Relaxed surfaces of SiO8SbRe (C2221)

Miller indices refer to the conventional cell with roughly a = 7.1 Å, b = 19.7 Å, c = 5.1 Å. A slab's termination, or an adsorbate's site, needn't be the most stable one. Unless it was free, the lattice is the bulk crystal's, which may come from another functional.

A (010) slab (32 O, 4 Re, 4 Sb and 4 Si atoms), relaxed in r2SCAN+rVV10:
44
Lattice="5.059 0 0 0 7.0583 0 0 0 33.8267" pbc="T T F"
O 0.687 1.233 7.253
O 1.843 5.825 7.253
Re 1.265 0 8.247
O 2.608 0.667 9.204
O 4.98 6.391 9.204
O 4.778 1.668 10.634
O 2.811 5.39 10.634
Sb 3.794 0 10.75
O 1.265 3.529 11.571
O 2.529 0.819 11.946
Si 0 2.615 11.949
Si 2.529 4.443 11.949
O 0.001 6.239 11.946
O 3.794 3.529 12.326
Sb 1.265 0 13.144
O 0.284 1.67 13.265
O 2.246 5.388 13.265
O 2.463 0.666 14.682
O 0.066 6.392 14.682
Re 3.794 0 15.652
O 4.389 1.231 16.64
O 3.2 5.827 16.64
O 1.859 2.298 17.186
O 0.67 4.761 17.186
Re 1.265 3.529 18.175
O 4.993 2.863 19.144
O 2.596 4.196 19.144
O 2.813 1.859 20.562
O 4.775 5.199 20.562
Sb 3.794 3.529 20.683
O 1.265 0 21.501
Si 2.53 0.914 21.878
O 5.058 2.71 21.88
O 2.53 4.348 21.88
Si 0 6.144 21.878
O 3.794 0 22.255
Sb 1.265 3.529 23.077
O 2.248 1.861 23.193
O 0.281 5.197 23.193
O 0.079 2.862 24.623
O 2.451 4.196 24.623
Re 3.794 3.529 25.58
O 3.216 2.296 26.574
O 4.372 4.762 26.574

A (010) slab (48 O, 6 Re, 6 Sb and 6 Si atoms), relaxed in r2SCAN+rVV10 with the first 26 atoms held:
66
Lattice="5.059 0 0 0 7.0583 0 0 0 43.7462" pbc="T T F"
O 4.389 1.231 16.647
O 3.199 5.827 16.647
O 1.86 2.298 17.18
O 0.67 4.761 17.18
Re 1.265 3.529 18.168
O 4.993 2.863 19.138
O 2.596 4.196 19.138
O 2.814 1.858 20.557
O 4.774 5.2 20.557
Sb 3.794 3.529 20.676
O 1.265 0 21.494
Si 2.529 0.913 21.873
O 0 2.71 21.873
O 2.529 4.348 21.873
Si 0 6.145 21.873
O 3.794 0 22.252
Sb 1.265 3.529 23.07
O 2.245 1.858 23.189
O 0.285 5.2 23.189
O 0.066 2.863 24.609
O 2.463 4.196 24.609
Re 3.794 3.529 25.579
O 3.199 2.298 26.567
O 4.389 4.761 26.567
O 0.67 1.231 27.099
O 1.86 5.827 27.099
O 0.688 1.234 7.258
O 1.842 5.824 7.258
Re 1.265 0 8.251
O 2.608 0.666 9.208
O 4.98 6.392 9.208
O 4.779 1.668 10.641
O 2.81 5.39 10.641
Sb 3.794 0 10.757
O 1.265 3.529 11.581
O 2.528 0.82 11.952
Si 0 2.615 11.956
Si 2.529 4.443 11.956
O 0.001 6.238 11.952
O 3.794 3.529 12.332
Sb 1.265 0 13.151
O 0.283 1.67 13.272
O 2.246 5.389 13.272
O 2.464 0.667 14.689
O 0.066 6.391 14.689
Re 3.794 0 15.659
Re 1.265 0 28.087
O 2.595 0.667 29.057
O 4.993 6.391 29.057
O 4.776 1.67 30.474
O 2.812 5.389 30.474
Sb 3.794 0 30.595
O 1.265 3.529 31.415
O 2.531 0.82 31.794
Si 0 2.615 31.79
Si 2.53 4.443 31.79
O 5.058 6.238 31.794
O 3.794 3.529 32.165
Sb 1.265 0 32.989
O 0.28 1.668 33.105
O 2.249 5.39 33.105
O 2.451 0.666 34.538
O 0.079 6.392 34.538
Re 3.794 0 35.495
O 4.371 1.234 36.488
O 3.217 5.824 36.488
